Relaxed surfaces of W3B2 (Cmmm)

Miller indices refer to the conventional cell with roughly a = 3.1 Å, b = 11.6 Å, c = 3.2 Å. A slab's termination, or an adsorbate's site, needn't be the most stable one. Unless it was free, the lattice is the bulk crystal's, which may come from another functional.

A (111) slab (12 B and 18 W atoms), relaxed in r2SCAN:
30
Lattice="4.426 0 0 1.0855 5.9557 0 0 0 26.5063" pbc="T T F"
B 1.124 3.682 7.378
B 4.497 2.299 7.62
W 3.36 4.324 7.684
W 1.13 5.951 7.854
W 2.272 1.712 8.142
B 3.35 3.166 9.573
W 1.123 3.905 9.725
W 3.347 5.531 9.976
W 4.479 1.238 10.273
B 2.259 1.955 10.387
B 1.172 2.751 11.721
W 3.372 3.465 11.854
W 1.176 5.129 12.162
W 2.301 0.83 12.482
B 4.513 1.54 12.593
B 3.422 2.361 13.913
W 1.208 3.07 14.025
W 3.418 4.728 14.344
W 0.136 0.436 14.652
B 2.337 1.15 14.785
B 1.249 1.946 16.119
W 3.456 2.663 16.233
W 1.247 4.325 16.531
W 3.472 5.952 16.781
B 0.159 0.734 16.934
W 1.237 2.188 18.364
W 3.464 3.906 18.653
W 1.234 5.532 18.822
B 3.438 1.602 18.886
B 2.385 0.219 19.128

A (041) slab (12 B and 18 W atoms), relaxed in r2SCAN:
30
Lattice="3.0997 0 0 -1.5499 8.6122 0 0 0 26.2287" pbc="T T F"
B 0 6.281 7.429
B 1.55 5.616 7.648
W 1.55 1.654 7.805
W 0 3.981 7.771
W 1.55 7.927 7.976
B 0 8.603 9.508
W 0 6.268 9.782
W 1.55 3.977 9.891
W 0 1.674 10.006
B 1.55 7.899 10.252
B 1.55 2.336 11.661
W 0 8.602 11.853
W 1.55 6.296 12.043
W 0 3.995 12.222
B 0 1.639 12.408
B 1.55 4.655 13.821
W 1.55 2.299 14.007
W -1.55 8.611 14.186
W 0 6.305 14.376
B 0 3.958 14.567
B 1.55 7.008 15.977
W 1.55 4.62 16.223
W 0 2.317 16.338
W 1.55 0.027 16.447
B 0 6.303 16.721
W 1.55 6.98 18.252
W 0 4.641 18.424
W 1.55 2.313 18.458
B 0 0.678 18.581
B 1.55 0.013 18.8

A (051) slab (22 B and 33 W atoms), relaxed in r2SCAN:
55
Lattice="3.0997 0 0 0 19.6598 0 0 0 24.9729" pbc="T T F"
W 0 3.257 7.628
W 1.55 1.023 7.887
B 1.55 4.795 7.904
B 1.55 16.644 7.899
B 0 16.003 8.194
W 0 18.335 8.283
W 1.55 14.381 8.464
W 0 12.061 8.728
B 0 8.062 8.813
W 0 5.824 9.197
W 1.55 9.773 9.179
B 1.55 7.476 9.306
B 1.55 19.161 9.736
W 1.55 3.453 9.766
W 0 1.211 10.098
W 1.55 16.866 10.233
B 0 18.531 10.548
B 0 10.587 10.617
W 0 14.589 10.561
W 1.55 12.309 10.926
W 0 8.268 11.158
B 1.55 9.949 11.441
W 1.55 6.025 11.514
B 1.55 2.033 11.671
W 0 3.755 12.044
W 1.55 19.383 12.069
B 0 1.422 12.484
B 0 13.161 12.489
W 0 17.121 12.486
W 0 10.828 12.929
W 1.55 14.86 12.904
B 1.55 12.55 13.301
B 1.55 4.634 13.532
W 1.55 8.558 13.459
W 0 6.315 13.815
W 1.55 2.274 14.047
B 0 3.996 14.356
B 0 15.712 14.425
W 0 19.654 14.412
W 1.55 17.377 14.74
W 0 13.372 14.875
W 1.55 11.13 15.207
B 1.55 15.082 15.237
B 1.55 7.107 15.667
W 1.55 4.81 15.793
W 0 8.759 15.776
W 0 2.522 16.245
B 0 6.521 16.16
W 1.55 0.202 16.509
W 0 15.908 16.69
B 0 18.24 16.779
B 1.55 9.788 17.069
W 1.55 13.56 17.086
B 1.55 17.598 17.074
W 0 11.326 17.345

A (131) slab (24 B and 36 W atoms), relaxed in r2SCAN:
60
Lattice="6.8286 0 0 1.5161 8.7211 0 0 0 26.2877" pbc="T T F"
W 1.54 8.674 7.601
B 3.776 8.279 7.814
B 4.895 6.995 8.129
B 4.12 2.656 8.2
W 1.927 1.783 8.339
W 2.724 6.322 8.347
B 2.942 3.947 8.463
W 4.282 0.368 8.57
W 5.086 4.731 8.65
W 6.141 2.286 9.225
W 6.914 6.682 9.227
W 1.153 4.227 9.947
B 2.617 0.634 10.094
B 3.358 4.962 10.054
W 1.899 8.604 10.083
B 1.376 1.959 10.472
W 3.626 2.704 10.479
B 2.136 6.315 10.472
W 4.367 7.09 10.45
W 4.686 0.267 11.197
W 5.436 4.65 11.192
B 1.864 2.992 11.92
W 6.465 2.227 12.033
B 2.654 7.33 11.96
W 7.253 6.572 12.054
W 2.124 0.7 12.329
B 7.5 4.291 12.341
W 2.884 5.047 12.305
B 8.26 8.649 12.404
W 4.723 6.974 13.134
W 3.954 2.62 13.154
B 0.418 0.945 13.884
B 1.178 5.304 13.947
W 5.038 0.173 13.958
W 5.794 4.547 13.983
W 1.425 3.022 14.234
B 6.024 2.264 14.327
W 2.213 7.368 14.255
B 6.814 6.602 14.368
W 2.476 0.606 15.091
W 3.242 4.945 15.095
W 4.311 2.504 15.837
B 6.542 3.279 15.815
W 5.051 6.89 15.809
B 7.302 7.635 15.816
B 4.545 0.239 16.194
W 6.779 0.99 16.205
B 5.32 4.632 16.234
W 7.525 5.367 16.341
W 1.764 2.912 17.06
W 2.537 7.308 17.063
W 3.592 4.864 17.637
W 2.879 0.506 17.717
B 5.736 5.648 17.825
W 5.954 3.273 17.941
W 6.75 7.812 17.948
B 4.558 6.938 18.088
B 3.783 2.599 18.158
B 4.902 1.315 18.473
W 0.309 0.92 18.687

A (061) slab (14 B and 21 W atoms), relaxed in r2SCAN:
35
Lattice="3.0997 0 0 -1.5499 11.1389 0 0 0 25.9085" pbc="T T F"
W 0 2.69 7.589
B 1.55 4.25 7.74
W 1.55 0.492 8.057
B -0.001 7.607 8.392
W 1.55 9.33 8.661
W 0 5.395 8.942
B 1.55 7.05 8.907
W 1.55 3.057 9.694
B 0 10.238 10.047
W 0 0.831 10.237
W 0 7.982 10.716
B 1.55 9.69 10.911
W 1.55 5.763 11.227
B 1.55 1.789 11.708
W 0 3.542 11.914
W 0 10.679 12.364
B 0 1.252 12.583
W 1.55 8.451 12.954
B 1.55 4.51 13.326
W 0 6.222 13.545
W 1.55 2.22 13.995
B 0 3.974 14.201
W 0 -0.001 14.681
B 1.55 7.212 14.997
W 0 8.919 15.192
W 1.55 4.932 15.671
B 0 6.663 15.862
W 0 2.706 16.214
W 1.55 0.367 16.966
B 1.55 9.851 17.002
W 1.55 7.572 17.248
B 0.001 9.294 17.516
W 0 5.27 17.852
B 0 1.512 18.169
W 1.55 3.073 18.32

A (151) slab (14 B and 21 W atoms), relaxed in r2SCAN:
35
Lattice="4.426 0 0 1.0013 8.0526 0 0 0 25.2871" pbc="T T F"
W 4.293 5.8 7.589
B 2.091 6.431 7.805
B 3.188 7.799 7.824
W 4.387 3.048 7.999
W 4.384 0.281 8.372
W 2.159 4.299 8.952
W 2.176 1.548 9.275
B 1.039 6.317 9.411
B 4.363 4.821 9.51
W 3.209 6.844 9.96
W 4.387 2.748 10.554
W 0.008 0.031 11.003
B 3.248 4.771 10.988
B 2.173 3.275 11.061
W 1.03 5.31 11.5
W 2.204 1.236 12.178
B 1.088 3.261 12.583
W 3.256 6.533 12.644
B 4.424 1.752 12.704
W 3.308 3.777 13.109
W 1.057 7.755 13.787
B 3.339 1.738 14.227
B 2.264 0.242 14.299
W 1.078 4.982 14.284
W 1.125 2.265 14.733
W 3.304 6.221 15.327
B 1.148 0.192 15.777
B 1.048 6.749 15.876
W 3.336 3.465 16.012
W 3.353 0.714 16.335
W 1.128 4.732 16.915
W 1.125 1.965 17.288
B 3.324 5.266 17.464
B 4.422 6.634 17.482
W 2.22 7.265 17.698

A (192) slab (22 B and 33 W atoms), relaxed in r2SCAN:
55
Lattice="6.9581 0 0 -1.4879 8.6231 0 0 0 24.6799" pbc="T T F"
B 2.68 7.922 7.506
W 4.62 6.796 7.568
W 4.043 4.119 7.722
B 5.477 0.391 7.762
W 3.414 1.449 7.992
B -0.16 6.843 8.325
B 1.143 7.998 8.277
W 1.998 5.849 8.43
W 1.334 3.091 8.618
W 0.632 0.385 8.727
W -0.745 4.785 9.21
W 5.562 2.1 9.341
B 4.078 5.778 9.383
B 5.486 7.005 9.639
W 3.36 8 9.778
W 3.418 3.73 10.2
B 1.317 4.755 10.306
W 2.78 1.022 10.424
B 2.685 5.961 10.586
W 0.584 6.987 10.646
W 0.671 2.688 11.201
B 5.545 3.71 11.205
W 0.004 0.018 11.364
B -0.05 4.929 11.498
W 4.802 5.922 11.566
W 4.863 1.677 12.12
B 2.758 2.671 12.221
W 2.708 7.589 12.34
B 4.147 3.885 12.458
W 2.042 4.878 12.56
W 2.103 0.634 13.114
B -0.004 1.627 13.182
W -0.057 6.538 13.315
B 1.359 2.846 13.475
W 6.234 3.868 13.479
W 4.833 8.192 14.034
B 4.22 0.595 14.094
W 4.124 5.534 14.256
B 5.588 1.801 14.374
W 3.487 2.826 14.48
W 2.057 7.179 14.902
B -0.07 8.174 15.041
B 2.827 0.778 15.297
W 1.343 4.455 15.338
W 0.691 1.77 15.47
W -0.685 6.171 15.953
W 5.571 3.465 16.062
W 4.907 0.707 16.249
B 4.274 7.181 16.402
B -1.382 8.336 16.355
W 3.491 5.107 16.688
B 1.428 6.165 16.918
W 2.862 2.437 16.958
W 0.796 8.383 17.111
B 2.737 7.257 17.174
